Relaxed structures: I-42d ZnSnP2(110) on I-42d CuInS2(110)

1 cell of ZnSnP2(110) on 1 of CuInS2(110), with [1-11] along [1-11]; the film is strained by −1.6% and −2.4% in the plane and +1.4% along its normal. The learned potential PET-MAD placed the film on the substrate, for up to three pairs of terminations. DFT then relaxed up to 6 Å on each side of the interface, with the rest of the substrate held and the rest of the film rigid, and the same atoms of each slab alone.

The interface (12 Cu, 12 In, 24 P, 24 S, 12 Sn and 12 Zn atoms), relaxed in r2SCAN+rVV10:
96
Lattice="6.7768 0 0 -2.3177 6.3681 0 0 0 60.48" pbc="T T F"
S 1.046 3.769 7.242
S 5.702 0.843 7.366
Cu -0.854 2.984 8.042
In 1.35 5.997 7.974
Cu 2.058 3.312 9.224
S 4.342 3.916 9.311
In 0.067 0.03 9.391
S 2.329 0.976 9.531
S 1.138 4.064 11.216
In 5.593 3.179 11.326
Cu 1.089 6.367 11.326
S 5.591 0.704 11.451
S 2.187 0.704 13.163
Cu 0 0 13.275
In 2.23 3.184 13.275
S 4.546 4.072 13.388
S 5.705 0.888 15.106
In 3.388 0 15.219
Cu -1.159 3.184 15.219
S 1.028 3.888 15.332
S 4.416 3.888 17.049
In 0 0 17.162
Cu 2.23 3.184 17.162
S 2.316 0.888 17.275
S 1.157 4.072 18.993
Cu 3.388 0 19.106
In -1.159 3.184 19.106
S 5.575 0.704 19.219
S 2.187 0.704 20.937
Cu 0 0 21.049
In 2.23 3.184 21.049
S 4.546 4.072 21.162
S 5.705 0.888 22.88
In 3.388 0 22.993
Cu -1.159 3.184 22.993
S 1.028 3.888 23.106
S 4.413 3.885 24.818
Cu 2.232 3.173 24.928
In -2.313 6.366 24.93
S 2.321 0.884 25.058
S 1.156 4.074 26.743
Cu 3.384 0.002 26.907
In -1.15 3.175 26.859
S 5.582 0.701 26.986
S 2.191 0.744 28.722
Cu -0.025 0.072 28.897
In 2.142 3.256 28.873
S 4.494 4.119 28.869
P 5.648 0.941 30.629
Sn 3.324 0.089 30.853
Zn 5.502 3.258 30.867
P 0.928 3.991 30.913
P 4.297 4.018 32.729
Sn 6.622 0.141 32.796
Zn 2.078 3.313 32.842
P 2.187 0.983 32.901
Zn 3.247 0.132 34.833
Sn 5.464 3.313 34.833
P 1.02 4.168 34.754
P 5.475 0.829 34.922
Zn 6.633 0.127 36.85
P 2.082 0.832 36.758
Sn 2.078 3.313 36.85
P 4.411 4.163 36.94
P 5.571 0.978 38.777
Sn 3.237 0.129 38.868
Zn 5.474 3.309 38.866
P 0.921 4.016 38.958
P 4.311 4.016 40.794
Sn 6.625 0.129 40.885
Zn 2.086 3.311 40.885
P 2.181 0.979 40.976
P 1.023 4.162 42.812
Zn 3.245 0.125 42.902
Sn 5.466 3.313 42.903
P 5.469 0.832 42.993
P 2.082 0.832 44.829
Zn 6.633 0.127 44.92
Sn 2.078 3.313 44.921
P 4.411 4.163 45.011
P 5.571 0.978 46.847
Sn 3.237 0.129 46.939
Zn 5.474 3.309 46.937
P 0.921 4.016 47.029
Sn 6.627 0.121 48.94
Zn 2.1 3.304 48.933
P 4.328 4.005 48.86
P 2.193 0.961 49.073
P 1.038 4.203 50.858
P 5.454 0.822 51.039
Sn 5.501 3.309 50.99
Zn 3.188 0.169 51.123
Sn 2.353 3.029 52.603
Zn -2.121 6.325 52.563
P 4.522 4.058 53.184
P 2.244 0.724 53.252

The strained slab of I-42d ZnSnP2(110) alone (24 P, 12 Sn and 12 Zn atoms), relaxed in r2SCAN+rVV10:
48
Lattice="6.7768 0 0 -2.3177 6.3681 0 0 0 35.84" pbc="T T F"
P 1.08 3.883 6.549
P 5.688 0.866 6.63
Sn 1.206 6.187 7.215
Zn -0.958 3.118 7.268
Zn 2.027 3.364 8.699
Sn 6.664 0.117 8.82
P 4.297 3.996 8.772
P 2.202 1.024 8.944
P 1.029 4.146 10.739
Zn 3.261 0.119 10.881
P 5.491 0.812 10.943
Sn 5.466 3.298 10.876
P 2.081 0.83 12.783
Zn 6.633 0.125 12.875
Sn 2.077 3.311 12.875
P 4.41 4.161 12.965
P 5.57 0.976 14.802
Sn 3.236 0.127 14.893
Zn 5.473 3.307 14.891
P 0.921 4.014 14.983
P 4.31 4.014 16.819
Sn 6.624 0.127 16.91
Zn 2.086 3.309 16.91
P 2.18 0.977 17.001
P 1.023 4.16 18.837
Zn 3.244 0.123 18.926
Sn 5.466 3.311 18.928
P 5.468 0.83 19.018
Zn 6.633 0.125 20.945
P 2.081 0.83 20.854
Sn 2.077 3.311 20.945
P 4.41 4.161 21.036
P 5.57 0.976 22.872
Sn 3.236 0.127 22.963
Zn 5.473 3.307 22.962
P 0.921 4.014 23.053
P 4.328 4.004 24.885
Sn 6.626 0.119 24.965
Zn 2.099 3.302 24.958
P 2.192 0.959 25.098
P 1.037 4.201 26.883
Sn 5.5 3.307 27.015
Zn 3.187 0.167 27.148
P 5.453 0.82 27.064
Sn 2.352 3.027 28.628
Zn -2.122 6.324 28.588
P 4.521 4.056 29.209
P 2.243 0.722 29.277
